Relaxed structures: In0.625Al0.375As0.375P0.625/In0.1875Ga0.8125As0.75P0.25 on GaAs(001)

Each layer is strained to the substrate's lattice, and an alloy is one quasirandom cell.

A superlattice of the two layers (Al9As26Ga19In20P22), relaxed in r2SCAN:
96
Lattice="7.9917 0 0 0 7.9917 0 0 0 34.9534" pbc="T T T"
Al 4.004 4.005 0.686
Al 7.989 4.049 0.749
Al 4.033 7.981 0.683
In 7.967 7.935 0.78
P 2.021 4.052 2.018
P 5.975 4.051 2.024
As 2.143 7.952 2.194
P 5.855 7.951 2.16
In 5.914 2.043 3.572
In 2.081 2.1 3.631
In 5.934 5.956 3.705
In 2.055 5.899 3.763
As 7.976 2.012 5.115
P 4.02 2.134 5.248
P 7.973 5.966 5.193
P 4.017 5.876 5.362
In 3.998 0.049 6.697
Al 4.049 3.959 6.735
In 0 7.972 6.704
In 7.944 3.998 6.762
As 2.11 3.907 8.21
P 5.881 3.903 8.219
As 1.995 0.086 8.342
As 5.997 0.084 8.343
Al 6 2.087 9.719
Al 1.983 2.046 9.766
In 2.038 5.95 9.81
In 5.951 5.906 9.763
P 7.975 2.152 11.062
As 4.008 2.023 11.185
P 7.976 5.868 11.256
P 4.013 5.976 11.378
In 7.937 0.06 12.528
Al 7.99 3.96 12.619
Al 4.048 7.989 12.603
Al 3.993 4.002 12.67
P 6.001 3.971 13.947
As 2.077 0.021 14
P 5.906 0.02 14.025
P 1.985 3.972 13.957
In 1.988 5.949 15.549
In 5.993 5.969 15.508
In 2.048 2.041 15.595
In 5.938 2.019 15.557
P 4.003 5.98 17.07
P 7.975 5.991 17.085
P 4.005 2.006 17.185
As 7.978 1.993 17.157
Ga 3.998 4.039 18.426
Ga 4.03 7.942 18.427
Ga 7.988 4.065 18.459
Ga 7.951 7.914 18.478
As 5.98 4.081 19.832
As 2.011 7.901 19.839
P 5.974 7.899 19.801
As 2.009 4.088 19.852
In 5.957 1.947 21.307
Ga 5.979 6.042 21.254
In 2.044 1.995 21.387
Ga 2.009 5.999 21.356
As 4.041 6.004 22.743
As 7.945 6.005 22.72
P 4.031 1.991 22.933
As 7.965 1.992 22.922
Ga 4.071 3.997 24.193
Ga 7.919 4.048 24.217
Ga 7.924 7.942 24.226
Ga 4.063 7.991 24.204
As 2.003 4.091 25.526
As 2.001 7.895 25.52
P 5.99 4.003 25.614
P 5.991 7.982 25.611
Ga 5.991 5.995 26.936
In 1.991 1.987 27.038
Ga 5.997 1.993 26.956
Ga 2.002 6.003 27.015
As 4.021 6.008 28.379
As 7.969 6 28.392
As 4.113 1.978 28.51
As 7.872 1.983 28.525
Ga 4.025 4.041 29.809
Ga 7.963 4.032 29.849
Ga 4.069 7.937 29.884
Ga 7.918 7.943 29.895
As 2.02 4.066 31.2
As 2.005 7.916 31.228
As 5.973 4.09 31.25
P 5.987 7.888 31.285
In 5.943 1.97 32.748
Ga 2.016 5.983 32.707
Ga 5.98 6.015 32.718
In 2.061 2.004 32.784
As 0.002 5.908 34.106
As 3.999 5.996 34.169
As 7.986 2.087 34.312
P 4.014 1.992 34.384
